Relaxed structures from a DFT study of Hf(OiPr)4 adsorbed on α-cristobalite SiO2(101) with 2.4 OSiMe3 and 2.4 OH per nm²

They can include metastable forms and reference structures, such as a clean host or a free molecule. Learned potentials proposed many of the starting structures, and made any amorphous part.

A slab (C24H76HfO68Si36), relaxed in r2SCAN+rVV10 with the first 40 atoms held:
205
Lattice="12.8567 0 0 -2.0524 12.6918 0 0 0 36" pbc="T T F"
H 7.08 2.814 5
H 3.353 5.987 5
H -0.375 9.16 5
H 8.755 12.333 5
H 1.73 0.184 5.474
H 10.859 3.357 5.474
H 7.132 6.53 5.474
H 3.405 9.703 5.474
O 5.86 1.102 6.332
O 2.133 4.275 6.332
O 11.262 7.448 6.332
O 7.535 10.621 6.332
Si 6.589 2.542 6.355
Si 2.862 5.715 6.355
Si -0.866 8.888 6.355
Si 8.264 12.061 6.355
Si 2.254 0.294 6.843
O 9.267 0.518 6.773
Si 11.383 3.467 6.843
O 5.539 3.691 6.773
Si 7.656 6.64 6.843
O 1.812 6.864 6.773
Si 3.929 9.813 6.843
O 10.941 10.037 6.773
O 0 2.816 6.898
O 9.129 5.989 6.898
O 5.402 9.162 6.898
O 1.675 12.335 6.898
Si 5.232 0.017 7.345
O 2.383 1.84 7.29
Si 1.505 3.19 7.345
O 11.512 5.013 7.29
Si 10.634 6.363 7.345
O 7.785 8.186 7.29
Si 6.907 9.536 7.345
O 4.058 11.358 7.29
O 7.806 2.577 7.414
O 4.078 5.75 7.414
O 0.351 8.923 7.414
O 9.48 12.096 7.414
Si 9.104 1.725 7.83
Si 5.376 4.892 7.848
Si 1.646 8.068 7.842
O 10.412 2.67 7.866
O 6.682 5.844 7.865
O 2.957 9.012 7.867
Si 10.777 11.235 7.854
O -0.773 12.188 7.865
O 5.282 0.629 8.837
O 1.565 3.803 8.843
O 10.694 6.989 8.833
O 6.914 10.138 8.859
O 8.866 1.134 9.304
O 5.179 4.302 9.339
O 1.398 7.496 9.329
O 10.574 10.645 9.344
O 0.479 1.879 10.238
O 9.555 5.074 10.189
O 2.106 11.407 10.245
Si 4.824 0.189 10.318
Si 1.115 3.362 10.329
Si 10.225 6.543 10.31
O 5.811 8.243 10.276
Si 6.477 9.714 10.361
O 11.079 0.591 10.633
Si 9.586 1.184 10.741
O 3.57 6.927 10.686
O 7.337 3.783 10.793
Si 5.826 4.345 10.819
Si 2.076 7.525 10.791
O -0.134 10.108 10.793
Si -1.643 10.678 10.832
O 3.716 1.234 10.851
O -0.003 4.389 10.88
O 9.12 7.583 10.854
O 5.387 10.738 10.985
O 6.084 0.243 11.32
Si 12.538 0.901 11.256
O 9.671 2.693 11.322
Si 8.854 4.085 11.265
O 11.474 6.557 11.33
Si 5.035 7.243 11.285
Si 1.364 10.433 11.311
O 2.359 3.407 11.359
O 5.866 5.861 11.397
O 2.168 9.028 11.399
O 7.74 9.735 11.366
O -1.583 12.193 11.407
O 8.711 0.267 11.72
Si 3.61 2.503 11.848
O 4.945 3.413 11.793
Si -0.123 5.684 11.846
O 1.209 6.599 11.779
O 10.323 9.753 11.809
Si 8.989 8.839 11.87
Si 5.301 12.097 11.866
O 12.445 1.556 12.736
H 12.129 2.461 12.825
O 8.941 4.714 12.758
O 4.948 7.864 12.784
O 1.396 11.089 12.794
H 4.378 8.628 12.915
H 1.079 11.993 12.903
H 8.425 5.503 12.951
O 3.393 1.934 13.336
H 7.555 2.303 13.378
O -0.316 5.18 13.357
O 8.769 8.277 13.354
O 5.155 11.828 13.447
H 6.524 6.194 13.813
H 11.039 7.876 13.856
H -0.077 8.187 13.855
H 5.987 1.84 14.031
H 6.236 9.728 14.123
H 8.013 12.14 14.133
H 9.966 1.198 14.244
C 7.055 1.875 14.251
H 3.62 4.876 14.261
C -0.901 7.751 14.431
H 11.101 10.591 14.399
H 10.652 12.306 14.415
H 0.855 3.374 14.485
Si 7.736 0.185 14.646
C 9.607 0.268 14.69
C 7.06 6.395 14.742
H 5.074 4.043 14.807
Si -0.508 5.976 14.818
Si 7.947 8.037 14.779
H 0.848 1.663 14.896
Si 3.137 2.521 14.876
C -1.647 11.531 14.944
H -0.586 11.8 14.944
C 4.005 4.164 14.996
H 7.73 5.56 14.963
H 2.465 8.575 15.013
C 6.785 9.457 15.022
C 1.306 2.623 15.135
H 7.215 2.567 15.083
H 10.12 4.949 15.106
H 1.914 6.301 15.13
H 3.878 9.653 15.083
H 2.245 10.323 15.13
H -1.004 8.344 15.342
H 7.346 10.334 15.353
H 6.301 6.405 15.53
C 2.866 9.489 15.459
H 9.979 0.224 15.717
C 11.042 4.98 15.69
H 3.557 0.274 15.844
H 11.402 3.951 15.789
C 1.087 5.994 15.774
H 6.06 9.217 15.802
H 3.885 4.616 15.984
C 3.855 1.299 16.083
H 4.944 1.338 16.104
H 1.061 2.866 16.171
H 1.351 5.042 16.23
H 9.777 7.158 16.227
C 9.106 8.014 16.223
H 3.943 12.058 16.197
H 9.719 8.912 16.298
H 9.656 11.085 16.346
C 5.012 12.259 16.266
C 10.717 11.381 16.372
H 0.996 6.74 16.569
H 5.509 11.345 16.589
H 12.29 0.768 16.737
H 10.82 5.356 16.69
H 7.214 0.322 17.043
C 2.867 9.376 16.973
O -1.427 10.35 17.015
H 3.496 1.519 17.092
H 3.258 7.254 17.057
H 8.502 7.955 17.136
H 1.074 0.297 17.206
H 4.708 8.261 17.187
C -2.021 12.661 17.18
O 1.542 9.297 17.444
H 3.309 10.287 17.399
C 3.659 8.179 17.476
Hf -0.23 9.356 18.147
H 10.499 12.494 18.205
H -0.503 5.534 18.344
O -0.884 7.532 18.326
H 3.609 8.121 18.565
H 9.997 5.955 19.017
C -0.738 6.336 19.059
H 1.342 6.69 19.512
H 2.095 11.68 19.542
C 10.805 6.008 19.748
O -0.109 10.19 19.874
H 1.935 0.169 19.987
C 0.416 6.455 20.043
H 10.865 5.052 20.273
H 2.478 10.185 20.409
H 10.56 6.789 20.472
C 1.993 11.159 20.498
H 0.564 5.524 20.594
H 0.214 7.255 20.761
C 0.521 10.993 20.843
C -0.197 12.329 20.939
H -1.254 12.179 21.162
H 2.513 11.738 21.265
H 2.292 0.259 21.722
H 0.437 10.474 21.809

A slab (C24H76HfO68Si36), relaxed in r2SCAN+rVV10 with the first 40 atoms held:
205
Lattice="12.8567 0 0 -2.0524 12.6918 0 0 0 36" pbc="T T F"
H 7.08 2.814 5
H 3.353 5.987 5
H -0.375 9.16 5
H 8.755 12.333 5
H 1.73 0.184 5.474
H 10.859 3.357 5.474
H 7.132 6.53 5.474
H 3.405 9.703 5.474
O 5.86 1.102 6.332
O 2.133 4.275 6.332
O 11.262 7.448 6.332
O 7.535 10.621 6.332
Si 6.589 2.542 6.355
Si 2.862 5.715 6.355
Si -0.866 8.888 6.355
Si 8.264 12.061 6.355
Si 2.254 0.294 6.843
O 9.267 0.518 6.773
Si 11.383 3.467 6.843
O 5.539 3.691 6.773
Si 7.656 6.64 6.843
O 1.812 6.864 6.773
Si 3.929 9.813 6.843
O 10.941 10.037 6.773
O 0 2.816 6.898
O 9.129 5.989 6.898
O 5.402 9.162 6.898
O 1.675 12.335 6.898
Si 5.232 0.017 7.345
O 2.383 1.84 7.29
Si 1.505 3.19 7.345
O 11.512 5.013 7.29
Si 10.634 6.363 7.345
O 7.785 8.186 7.29
Si 6.907 9.536 7.345
O 4.058 11.358 7.29
O 7.806 2.577 7.414
O 4.078 5.75 7.414
O 0.351 8.923 7.414
O 9.48 12.096 7.414
Si 9.104 1.724 7.831
Si 5.377 4.892 7.845
Si 1.648 8.067 7.842
O 10.411 2.671 7.866
O 6.681 5.846 7.865
O 2.956 9.015 7.866
Si 10.778 11.234 7.854
O -0.774 12.189 7.866
O 5.264 0.637 8.836
O 1.557 3.798 8.847
O 10.674 7.001 8.832
O 6.919 10.153 8.848
O 8.881 1.121 9.302
O 5.19 4.296 9.332
O 1.426 7.481 9.326
O 10.584 10.636 9.343
O 9.601 5.066 10.199
O 2.118 11.404 10.246
Si 4.834 0.186 10.323
O 0.505 1.874 10.273
Si 1.14 3.358 10.345
Si 10.246 6.546 10.322
O 5.851 8.229 10.254
Si 6.494 9.71 10.344
O 11.108 0.574 10.629
Si 9.612 1.16 10.734
O 3.616 6.92 10.687
O 7.378 3.77 10.754
Si 5.866 4.328 10.799
Si 2.121 7.515 10.782
O -0.117 10.087 10.79
Si -1.625 10.663 10.828
O 3.73 1.206 10.909
O 0.028 4.376 10.925
O 9.141 7.557 10.924
O 5.393 10.717 10.973
O 6.12 0.242 11.292
Si 12.561 0.883 11.273
O 9.701 2.67 11.312
O 2.406 3.413 11.346
Si 8.888 4.064 11.253
O 11.525 6.572 11.301
Si 5.089 7.228 11.274
O 7.766 9.749 11.33
Si 1.384 10.415 11.303
O 5.911 5.841 11.385
O 2.202 9.021 11.376
O -1.551 12.177 11.402
O 8.742 0.235 11.714
O 4.999 3.387 11.771
O 1.259 6.591 11.776
O 10.339 9.747 11.813
Si 5.321 12.08 11.848
Si 3.646 2.508 11.866
Si -0.087 5.699 11.851
Si 8.991 8.855 11.887
O 12.456 1.504 12.767
O 8.964 4.679 12.752
O 5.043 7.844 12.775
O 1.418 11.046 12.798
H 12.12 2.399 12.875
H 4.613 8.696 12.9
H 1.104 11.948 12.925
H 8.427 5.452 12.951
O 3.437 2.017 13.383
H 7.733 2.21 13.407
O -0.299 5.261 13.381
O 8.702 8.377 13.389
O 5.142 11.784 13.418
H -0.232 8.304 13.646
H 10.917 7.896 13.827
H 6.072 1.901 13.915
H 3.444 5.102 13.865
H 6.646 6.114 13.928
H 9.971 0.58 14.1
H -1.332 10.873 14.059
C 7.115 1.841 14.229
H 6.318 9.885 14.199
C -0.972 7.863 14.322
H 0.866 3.479 14.44
H 4.996 4.413 14.355
C 3.945 4.513 14.639
H 10.7 12.335 14.632
Si 7.62 0.104 14.685
Si 3.201 2.815 14.837
Si -0.445 6.147 14.789
C 7.246 6.331 14.815
Si 7.912 8.071 14.817
C 9.467 0.093 14.937
H 8.014 5.566 14.938
C -1.574 11.466 14.943
H 0.966 1.82 15.041
H 1.93 6.788 15.001
H 7.834 11.784 15.042
H 0.276 12.533 14.992
H 7.262 2.53 15.067
C 6.526 9.282 15.081
C 1.373 2.826 15.151
H -1.027 8.508 15.199
H 0.883 10.143 15.232
H 10.234 5.108 15.302
H 5.604 8.762 15.351
H 3.905 5.087 15.567
H 10.668 10.852 15.606
H 6.568 6.233 15.669
C 1.189 6.329 15.66
C -0.312 11.892 15.669
H 9.72 0.652 15.842
C 11.196 5.181 15.814
H 11.571 4.162 15.947
H 6.778 9.963 15.896
H 3.579 12.075 15.935
H 1.596 5.392 16.033
H 5.186 1.988 16.078
C 0.551 10.718 16.097
C 4.105 1.922 16.196
H 1.144 3.161 16.165
H 9.909 7.528 16.219
C 9.09 8.245 16.246
C 4.641 12.167 16.171
H 3.829 0.869 16.261
H 9.512 9.25 16.306
H 1.051 7 16.514
H 4.999 11.185 16.482
H 1.429 11.071 16.641
H 11.034 5.609 16.806
H -0.017 10.066 16.768
O -0.652 12.666 16.797
H 6.79 0.158 17.019
H 3.839 2.385 17.15
H 8.526 8.074 17.169
H 9.2 11.804 17.336
H 11.177 1.664 17.514
H 2.455 4.21 17.788
H 0.007 4.349 18.163
H 7.632 11.676 18.156
H 9.608 1.584 18.338
C 8.713 11.737 18.313
C 10.69 1.562 18.49
H 2.903 11.3 18.514
Hf 1.414 0.603 18.611
O 1.81 2.486 18.651
C 2.028 3.869 18.745
H 9.047 10.823 18.806
C 0.707 4.584 18.967
H 0.85 5.666 18.997
H 10.972 2.417 19.105
C 11.129 0.262 19.15
H 1.954 10.054 19.344
O 12.52 0.288 19.371
H 5.015 0.965 19.435
C 2.602 10.919 19.493
O 0.664 12.318 19.63
H 3.972 3.634 19.655
C 3.035 4.159 19.846
H 0.265 4.263 19.913
H 3.242 5.229 19.908
H 3.499 10.596 20.026
H 10.64 0.18 20.131
C 1.875 12.001 20.273
C 4.774 0.563 20.424
H 2.641 3.824 20.808
H 5.708 0.345 20.947
H 4.232 1.327 20.983
H 1.627 11.614 21.272

A slab (C24H76HfO68Si36), relaxed in r2SCAN+rVV10 with the first 40 atoms held:
205
Lattice="12.8567 0 0 -2.0524 12.6918 0 0 0 36" pbc="T T F"
H 7.08 2.814 5
H 3.353 5.987 5
H -0.375 9.16 5
H 8.755 12.333 5
H 1.73 0.184 5.474
H 10.859 3.357 5.474
H 7.132 6.53 5.474
H 3.405 9.703 5.474
O 5.86 1.102 6.332
O 2.133 4.275 6.332
O 11.262 7.448 6.332
O 7.535 10.621 6.332
Si 6.589 2.542 6.355
Si 2.862 5.715 6.355
Si -0.866 8.888 6.355
Si 8.264 12.061 6.355
Si 2.254 0.294 6.843
O 9.267 0.518 6.773
Si 11.383 3.467 6.843
O 5.539 3.691 6.773
Si 7.656 6.64 6.843
O 1.812 6.864 6.773
Si 3.929 9.813 6.843
O 10.941 10.037 6.773
O 0 2.816 6.898
O 9.129 5.989 6.898
O 5.402 9.162 6.898
O 1.675 12.335 6.898
Si 5.232 0.017 7.345
O 2.383 1.84 7.29
Si 1.505 3.19 7.345
O 11.512 5.013 7.29
Si 10.634 6.363 7.345
O 7.785 8.186 7.29
Si 6.907 9.536 7.345
O 4.058 11.358 7.29
O 7.806 2.577 7.414
O 4.078 5.75 7.414
O 0.351 8.923 7.414
O 9.48 12.096 7.414
Si 5.375 4.893 7.846
Si 1.648 8.073 7.829
Si 9.107 1.718 7.851
O 10.409 2.673 7.865
O 6.684 5.841 7.865
O 2.959 9.015 7.865
Si 10.774 11.235 7.852
O -0.774 12.186 7.867
O 5.284 0.632 8.843
O 10.711 6.981 8.833
O 6.991 10.168 8.827
O 1.471 3.773 8.866
O 8.928 1.127 9.343
O 5.148 4.321 9.336
O 1.398 7.506 9.31
O 10.545 10.64 9.337
O 5.857 8.234 10.168
O 1.98 11.458 10.17
Si 4.768 0.202 10.31
O 9.599 5.078 10.253
Si 10.237 6.563 10.313
Si 6.488 9.717 10.286
O 0.387 1.935 10.405
Si 1.057 3.406 10.393
O 3.598 6.985 10.636
O 7.326 3.837 10.732
Si 2.11 7.586 10.748
Si 9.524 1.183 10.846
Si 5.815 4.381 10.807
O 9.1 7.609 10.787
O -0.185 10.058 10.788
Si -1.68 10.671 10.825
O 5.353 10.75 10.778
O 11.024 0.597 10.913
O 3.697 1.276 10.857
O -0.001 4.468 11.008
Si 5.067 7.292 11.226
O 2.371 3.475 11.333
Si 8.811 4.122 11.301
O 2.192 9.101 11.328
Si 1.311 10.456 11.255
O 5.989 0.157 11.367
Si 12.532 0.902 11.43
O 9.553 2.697 11.416
O 5.847 5.891 11.398
O 11.467 6.641 11.353
O 7.694 9.758 11.355
O -1.576 12.18 11.394
O 1.242 6.689 11.744
O 8.585 0.254 11.779
Si 3.6 2.56 11.837
O 4.96 3.433 11.788
Si 8.942 8.841 11.821
O 10.265 9.773 11.814
Si 5.232 11.987 11.811
Si -0.106 5.814 11.898
O 5.002 7.991 12.685
O 1.336 11.134 12.733
O 8.796 4.797 12.78
H 4.707 8.906 12.756
H 0.897 11.986 12.833
O -0.242 1.569 12.89
H 8.556 5.728 12.854
H -0.096 8.679 13.244
O 3.374 2.042 13.343
O 8.66 8.193 13.264
O 5.068 11.351 13.287
O -0.233 5.593 13.492
H 12.341 1.163 13.731
H 7.274 1.541 13.807
H 9.945 1.534 13.832
H 5.537 1.296 13.941
H 2.525 7.354 13.953
H 11.243 8.273 14.02
H 4.32 4.903 14.226
C -0.537 8.335 14.182
H 1.188 3.975 14.32
H 9.283 3.052 14.441
C 6.487 1.14 14.451
C 9.758 2.114 14.736
Si 0.211 6.701 14.67
H 8.727 10.854 14.689
H 5.544 3.763 14.765
C 2.051 6.932 14.839
H 6.017 9.206 14.755
H 2.404 11.166 14.848
Si 4.732 12.025 14.775
Si 3.282 2.736 14.855
H 11.643 3.113 14.911
H 6.113 7.46 14.931
Si 8.377 8.432 14.882
H -0.341 9.109 14.927
C 4.531 4.12 14.959
H 0.891 2.458 15.148
C 1.552 3.326 15.114
H 2.561 6.003 15.093
H 10.227 10.07 15.172
C 6.559 8.403 15.252
C 9.147 10.069 15.326
H 9.073 1.557 15.372
H 6.492 1.731 15.368
H 10.133 6.749 15.368
C 11.044 2.391 15.479
H 3.562 10.018 15.524
C 3.293 11.079 15.473
H 7.121 12.111 15.536
O 11.824 1.184 15.583
H 8.518 6.082 15.571
C 9.135 6.969 15.744
H 2.217 7.63 15.667
H 3.062 0.482 15.808
H 4.514 4.583 15.95
C 6.157 11.83 15.959
C 3.557 1.405 16.127
H 1.46 3.847 16.07
H 11.687 5.268 16.145
H 4.597 1.173 16.343
C -0.423 6.044 16.301
H 6.409 8.5 16.332
H 6.234 10.811 16.336
H 8.948 10.345 16.366
H 0.543 10.508 16.5
H 3.05 11.407 16.487
H 10.082 3.817 16.788
H 9.205 7.12 16.824
O -1.077 11.69 16.822
H 5.976 12.486 16.818
C 10.746 2.952 16.861
H 0.394 5.609 16.881
H -0.879 6.827 16.906
H 11.385 9.09 16.999
H 3.069 1.712 17.055
Hf 12.519 0.344 17.24
C -0.135 10.762 17.325
H 11.655 3.266 17.377
H 10.23 2.195 17.465
C -0.854 9.508 17.794
H -0.135 8.75 18.115
H 1.165 12.297 18.125
O 0.551 1.636 18.34
O 9.039 12.28 18.266
H 7.367 11.14 18.397
C 0.674 11.381 18.454
H -1.5 9.751 18.642
H 0.788 3.599 18.809
H 1.436 10.681 18.807
H 8.871 0.783 19.042
C 8.041 11.693 19.064
H 2.927 2.4 19.224
C 0.778 2.622 19.318
H 0.016 11.625 19.293
H 9.212 9.936 19.509
C 9.299 0.089 19.768
H 11.544 2.773 19.848
C 2.131 2.395 19.97
C 8.67 10.717 20.044
C -0.35 2.611 20.336
H 9.95 0.652 20.441
H 6.432 12.349 20.353
H 2.143 1.427 20.477
H 2.341 3.174 20.705
H 7.906 10.242 20.663
H 9.371 11.242 20.698
H 12.476 1.643 20.843
H -0.206 3.391 21.086

A slab (C24H76HfO68Si36), relaxed in r2SCAN+rVV10 with the first 40 atoms held:
205
Lattice="12.8567 0 0 -2.0524 12.6918 0 0 0 36" pbc="T T F"
H 7.08 2.814 5
H 3.353 5.987 5
H -0.375 9.16 5
H 8.755 12.333 5
H 1.73 0.184 5.474
H 10.859 3.357 5.474
H 7.132 6.53 5.474
H 3.405 9.703 5.474
O 5.86 1.102 6.332
O 2.133 4.275 6.332
O 11.262 7.448 6.332
O 7.535 10.621 6.332
Si 6.589 2.542 6.355
Si 2.862 5.715 6.355
Si -0.866 8.888 6.355
Si 8.264 12.061 6.355
Si 2.254 0.294 6.843
O 9.267 0.518 6.773
Si 11.383 3.467 6.843
O 5.539 3.691 6.773
Si 7.656 6.64 6.843
O 1.812 6.864 6.773
Si 3.929 9.813 6.843
O 10.941 10.037 6.773
O 0 2.816 6.898
O 9.129 5.989 6.898
O 5.402 9.162 6.898
O 1.675 12.335 6.898
Si 5.232 0.017 7.345
O 2.383 1.84 7.29
Si 1.505 3.19 7.345
O 11.512 5.013 7.29
Si 10.634 6.363 7.345
O 7.785 8.186 7.29
Si 6.907 9.536 7.345
O 4.058 11.358 7.29
O 7.806 2.577 7.414
O 4.078 5.75 7.414
O 0.351 8.923 7.414
O 9.48 12.096 7.414
Si 9.104 1.721 7.838
Si 5.377 4.893 7.841
Si 1.648 8.07 7.834
O 10.41 2.672 7.866
O 6.682 5.844 7.865
O 2.958 9.014 7.864
Si 10.778 11.234 7.856
O -0.774 12.19 7.865
O 5.274 0.636 8.837
O 10.684 6.992 8.832
O 6.959 10.151 8.842
O 1.495 3.787 8.864
O 8.897 1.118 9.315
O 5.175 4.291 9.322
O 1.42 7.485 9.315
O 10.591 10.64 9.348
O 9.716 5.011 10.238
O 5.954 8.161 10.21
O 2.141 11.368 10.2
Si 4.857 0.146 10.318
Si 10.31 6.513 10.326
Si 6.547 9.659 10.324
O 0.532 1.863 10.355
Si 1.162 3.35 10.39
O 7.421 3.796 10.638
O 3.671 6.945 10.574
O 11.117 0.584 10.671
Si 2.173 7.514 10.737
Si 9.604 1.125 10.763
Si 5.898 4.303 10.765
O -0.097 10.085 10.775
Si -1.61 10.647 10.831
O 3.751 1.144 10.936
O 9.181 7.492 10.937
O 5.408 10.635 10.926
O 0.08 4.328 11.105
Si 8.897 4.044 11.249
Si 5.127 7.203 11.222
O 6.146 0.169 11.285
Si 12.569 0.862 11.332
O 2.502 3.41 11.292
O 11.614 6.582 11.27
O 7.808 9.704 11.324
Si 1.408 10.402 11.28
O 9.648 2.621 11.386
O 5.903 5.798 11.393
O 2.227 9.008 11.361
O -1.553 12.149 11.435
O 8.752 0.149 11.715
O 5.094 3.301 11.731
O 1.366 6.551 11.732
Si 3.706 2.481 11.846
O 10.369 9.702 11.802
Si 5.334 11.98 11.826
Si -0.018 5.738 11.903
Si 9.028 8.803 11.883
O 8.868 4.667 12.745
O 5.026 7.843 12.707
O 12.469 1.443 12.844
H 4.64 8.72 12.806
O 1.461 11.054 12.765
H 8.518 5.555 12.862
H 1.077 11.927 12.898
H 12.08 2.312 12.98
H 0.044 8.627 13.132
O 3.486 2.049 13.377
O 8.733 8.299 13.372
O 5.139 11.582 13.37
O -0.228 5.56 13.491
H 7.909 1.973 13.636
H 4.165 5.079 13.897
H 11.327 8.4 13.88
H 6.197 1.684 13.951
H 2.521 7.022 14.12
C -0.457 8.359 14.063
H 1.211 3.872 14.293
H 7.939 12.67 14.266
C 7.202 1.569 14.365
H 5.523 4.067 14.393
H 6.254 9.548 14.527
C 4.512 4.383 14.665
Si 0.116 6.702 14.676
Si 5.522 12.47 14.734
Si 3.416 2.879 14.827
H 7.383 5.749 14.8
H -0.204 9.134 14.791
H 1.263 0.131 14.891
Si 8.229 8.079 14.936
C 1.942 6.821 15.024
H 9.735 2.967 15.136
C 1.627 3.282 15.112
H 11.368 3.648 15.145
H 9.128 5.73 15.081
H 5.764 7.952 15.075
H -1.199 11.118 15.119
C 7.339 12.252 15.078
H 1.045 2.362 15.191
C 6.508 8.738 15.21
H 7.601 11.2 15.187
H 7.27 2.194 15.259
C 8.202 6.255 15.32
H 11.133 1.924 15.476
H 2.346 5.926 15.495
C -1.315 12.119 15.538
H 10.48 12.381 15.519
C 10.71 2.92 15.626
H 4.577 4.938 15.604
H 2.106 7.658 15.71
H 9.528 10.013 15.768
H 3.406 11.833 15.816
H 9.677 0.071 15.998
H 1.486 3.851 16.035
H 10.422 8.518 16.019
C 9.427 8.963 16.048
H 3.627 0.758 16.058
H 10.998 6.139 16.062
C 4.46 11.788 16.097
H 5.13 1.682 16.172
C 4.043 1.761 16.169
C -0.784 6.22 16.227
H 6.427 9.119 16.232
H 4.709 10.743 16.292
H 8.017 6.133 16.392
H -0.438 5.27 16.639
H 0.293 11.958 16.948
H -0.627 6.989 16.989
C -0.783 12.186 16.961
H 4.585 12.347 17.028
H 3.718 2.134 17.144
C 10.593 3.216 17.113
H 9.077 8.928 17.083
H 10.224 4.243 17.24
H 8.648 2.299 17.397
O 1.116 0.802 17.457
H 3.354 4.657 17.491
H -1.308 10.177 17.573
O 11.866 3.147 17.711
H 10.026 1.248 17.783
C 9.647 2.272 17.838
C -1.468 11.207 17.898
H 10.312 11.396 17.918
H 1.462 6.137 18.115
Hf 0.569 2.326 18.487
C 2.956 4.635 18.518
O 2.009 3.601 18.59
H 3.001 6.791 18.699
C 2.289 5.969 18.805
H 9.572 2.547 18.891
H -1.079 11.321 18.91
H 4.555 3.379 19.247
H 4.872 5.116 19.401
C 4.101 4.345 19.474
H 1.896 5.978 19.825
O 0.116 1.727 20.253
H 3.73 4.32 20.501
H 10.57 12.055 21.346
H -0.562 12.45 21.429
C 0.188 1.46 21.63
C -1.546 12.681 21.844
H 2.207 2.168 21.857
H 12.057 1.675 22.062
H 0.974 3.416 22.094
C 1.219 2.369 22.279
H -1.539 12.435 22.908
H 1.261 2.206 23.357

A slab (C12H48O64Si36), relaxed in r2SCAN+rVV10 with the first 40 atoms held:
160
Lattice="12.8567 0 0 -2.0524 12.6918 0 0 0 29" pbc="T T F"
H 7.08 2.814 5
H 3.353 5.987 5
H -0.375 9.16 5
H 8.755 12.333 5
H 1.73 0.184 5.474
H 10.859 3.357 5.474
H 7.132 6.53 5.474
H 3.405 9.703 5.474
O 5.86 1.102 6.332
O 2.133 4.275 6.332
O 11.262 7.448 6.332
O 7.535 10.621 6.332
Si 6.589 2.542 6.355
Si 2.862 5.715 6.355
Si -0.866 8.888 6.355
Si 8.264 12.061 6.355
Si 2.254 0.294 6.843
O 9.267 0.518 6.773
Si 11.383 3.467 6.843
O 5.539 3.691 6.773
Si 7.656 6.64 6.843
O 1.812 6.864 6.773
Si 3.929 9.813 6.843
O 10.941 10.037 6.773
O 0 2.816 6.898
O 9.129 5.989 6.898
O 5.402 9.162 6.898
O 1.675 12.335 6.898
Si 5.232 0.017 7.345
O 2.383 1.84 7.29
Si 1.505 3.19 7.345
O 11.512 5.013 7.29
Si 10.634 6.363 7.345
O 7.785 8.186 7.29
Si 6.907 9.536 7.345
O 4.058 11.358 7.29
O 7.806 2.577 7.414
O 4.078 5.75 7.414
O 0.351 8.923 7.414
O 9.48 12.096 7.414
Si 9.104 1.722 7.834
Si 5.376 4.891 7.848
Si 1.649 8.069 7.84
O 10.411 2.671 7.866
O 6.681 5.845 7.866
O 2.957 9.016 7.866
Si 10.778 11.235 7.854
O -0.774 12.19 7.865
O 5.28 0.633 8.837
O 1.525 3.802 8.849
O 10.678 7 8.828
O 6.933 10.149 8.848
O 8.877 1.123 9.308
O 5.18 4.295 9.335
O 1.429 7.486 9.324
O 10.585 10.64 9.345
O 9.579 5.08 10.212
O 2.099 11.418 10.242
Si 4.825 0.195 10.321
O 0.467 1.895 10.292
Si 10.232 6.558 10.314
O 5.85 8.238 10.265
Si 6.494 9.719 10.343
Si 1.108 3.377 10.353
O 11.083 0.571 10.659
O 3.618 6.93 10.692
Si 9.59 1.168 10.75
O 7.36 3.761 10.754
Si 5.852 4.329 10.805
Si 2.124 7.53 10.778
O -0.122 10.094 10.801
Si -1.629 10.673 10.831
O 3.721 1.236 10.867
O 9.125 7.586 10.88
O 5.389 10.742 10.935
O 0.007 4.394 10.962
O 6.089 0.241 11.32
Si 12.54 0.887 11.29
O 9.687 2.682 11.319
O 2.389 3.434 11.335
Si 8.865 4.071 11.26
O 11.506 6.599 11.3
Si 5.092 7.231 11.281
Si 1.379 10.428 11.308
O 5.91 5.843 11.384
O 2.204 9.037 11.37
O 7.751 9.762 11.351
O -1.556 12.189 11.4
O 8.706 0.264 11.739
Si 3.621 2.519 11.847
O 4.975 3.402 11.789
O 1.253 6.61 11.765
O 10.327 9.762 11.813
Si 5.302 12.077 11.849
Si -0.103 5.738 11.86
Si 8.986 8.86 11.873
O 12.442 1.493 12.791
O 8.92 4.678 12.762
O 5.046 7.831 12.789
O 1.423 11.061 12.801
H 12.063 2.37 12.905
H 8.457 5.503 12.936
H 4.654 8.7 12.923
H 1.08 11.951 12.933
O 3.377 1.985 13.343
O -0.318 5.379 13.412
O 8.724 8.325 13.359
O 5.134 11.707 13.404
H -0.008 8.462 13.484
H 7.63 2.158 13.618
H 11.149 8.171 13.856
H 5.955 1.735 13.971
H 9.886 0.448 14.249
H 3.834 4.94 14.209
H 6.789 6.065 14.312
C -0.696 8.098 14.252
H 6.4 9.88 14.278
C 6.973 1.702 14.363
H 0.9 3.58 14.414
H 2.215 6.782 14.605
H 5.212 3.973 14.733
Si 5.464 12.652 14.745
Si -0.218 6.372 14.755
Si 3.156 2.635 14.864
C 4.164 4.2 14.943
Si 8.057 8.115 14.863
H 0.815 1.933 15.036
H 8.349 5.61 15.038
C 1.337 2.887 15.133
C 7.537 6.338 15.063
H -0.616 8.785 15.099
C 6.554 9.183 15.101
C 7.296 12.688 15.086
H 5.653 8.574 15.193
H 7.017 2.333 15.256
H 7.725 11.701 15.264
C 1.528 6.459 15.391
H 10.487 5.551 15.662
H 1.887 5.512 15.789
H 3.321 0.411 15.931
H 4.113 4.669 15.928
H 3.454 11.764 15.858
H 9.547 0.608 15.97
C 11.518 5.589 16.017
H 7.046 6.238 16.036
H 9.659 9.625 15.982
H 6.662 9.768 16.016
H 4.834 1.301 16.124
C 3.75 1.399 16.116
H 1.15 3.274 16.139
H 10.196 7.952 16.145
C 9.32 8.598 16.142
C 4.497 11.902 16.146
H 11.839 4.562 16.202
H 1.577 7.201 16.193
H 4.893 10.925 16.42
H 11.533 6.123 16.97
H 4.521 12.536 17.035
H 3.436 1.709 17.116
H 8.862 8.549 17.134
